Relaxed structures: Fm-3m MgS(100) on Pmc21 AlGaN2(100) [wurtzite (11-20)]

2 cells of MgS(100) on 1 of AlGaN2(100), with [010] along [001]; the film is strained by +4.9% and −1.8% in the plane and −0.6% along its normal. The learned potential PET-MAD placed the film on the substrate, for up to three pairs of terminations. DFT then relaxed up to 6 Å on each side of the interface, with the rest of the substrate held and the rest of the film rigid, and the same atoms of each slab alone.

The strained slab of Fm-3m MgS(100) alone (14 Mg and 14 S atoms), relaxed in r2SCAN+rVV10:
28
Lattice="5.0877 0 0 0 5.4351 0 0 0 28.8" pbc="T T F"
S 0.437 1.36 6.593
S 2.981 4.077 6.593
Mg 2.981 1.363 6.778
Mg 0.437 4.081 6.778
Mg 0.438 1.363 9.201
Mg 2.982 4.08 9.201
S 2.982 1.361 9.266
S 0.438 4.079 9.266
S 0.439 1.365 11.824
Mg 2.983 1.365 11.824
Mg 0.439 4.083 11.824
S 2.983 4.083 11.824
Mg 0.439 1.365 14.4
S 2.983 1.365 14.4
S 0.439 4.083 14.4
Mg 2.983 4.083 14.4
S 0.439 1.365 16.975
Mg 2.983 1.365 16.975
Mg 0.439 4.083 16.975
S 2.983 4.083 16.975
S 2.982 1.36 19.521
S 0.438 4.078 19.521
Mg 0.438 1.369 19.597
Mg 2.982 4.087 19.597
Mg 2.981 1.369 22.011
Mg 0.437 4.087 22.011
S 0.438 1.362 22.193
S 2.981 4.079 22.193

The interface (12 Al, 12 Ga, 14 Mg, 24 N and 14 S atoms), relaxed in r2SCAN+rVV10:
76
Lattice="5.0877 0 0 0 5.4351 0 0 0 48" pbc="T T F"
N 3.234 1.844 6.573
N 0.689 3.591 6.573
Al 4.994 1.993 6.785
Al 2.449 3.441 6.788
N 0.597 0.937 8.141
Ga 2.554 0.9 8.089
Ga 0.01 4.534 8.09
N 3.14 4.497 8.143
Al 0.003 1.819 9.732
N 3.195 1.841 9.707
N 0.65 3.593 9.707
Al 2.546 3.615 9.732
N 0.588 0.94 11.284
Ga 2.547 0.913 11.281
Ga 0.003 4.521 11.281
N 3.132 4.494 11.285
Al 0 1.816 12.85
N 3.199 1.854 12.85
N 0.655 3.581 12.85
Al 2.544 3.619 12.85
N 0.58 0.944 14.42
Ga 2.542 0.915 14.42
N 3.124 4.491 14.42
Ga 5.086 4.52 14.42
Al 0 1.816 15.991
N 3.199 1.854 15.991
N 0.655 3.581 15.991
Al 2.544 3.619 15.991
N 0.58 0.944 17.562
Ga 2.542 0.915 17.562
N 3.124 4.491 17.562
Ga 5.086 4.52 17.562
N 3.196 1.849 19.132
Al 5.086 1.819 19.131
N 0.652 3.586 19.132
Al 2.543 3.617 19.131
Ga 2.538 0.906 20.692
N 0.582 0.95 20.698
N 3.126 4.486 20.698
Ga 5.082 4.53 20.692
Al 0.002 1.833 22.284
N 3.205 1.847 22.268
N 0.661 3.589 22.269
Al 2.547 3.604 22.284
Ga 2.497 0.827 23.73
Ga 5.041 4.611 23.73
N 0.601 0.963 23.802
N 3.145 4.474 23.802
Mg 0.426 1.422 25.833
Mg 2.97 4.017 25.834
S 3.008 1.444 25.964
S 0.464 3.994 25.964
Mg 2.952 1.349 28.539
S 0.412 1.354 28.498
Mg 0.408 4.096 28.539
S 2.956 4.086 28.498
Mg 0.414 1.361 31.091
S 2.958 1.361 31.091
S 0.414 4.079 31.091
Mg 2.958 4.079 31.091
S 0.414 1.361 33.666
Mg 2.958 1.361 33.666
Mg 0.414 4.079 33.666
S 2.958 4.079 33.666
Mg 0.414 1.361 36.242
S 2.958 1.361 36.242
S 0.414 4.079 36.242
Mg 2.958 4.079 36.242
S 0.413 1.356 38.788
S 2.957 4.074 38.788
Mg 2.957 1.365 38.864
Mg 0.413 4.083 38.864
Mg 0.412 1.365 41.278
Mg 2.956 4.083 41.278
S 2.956 1.358 41.459
S 0.413 4.076 41.459
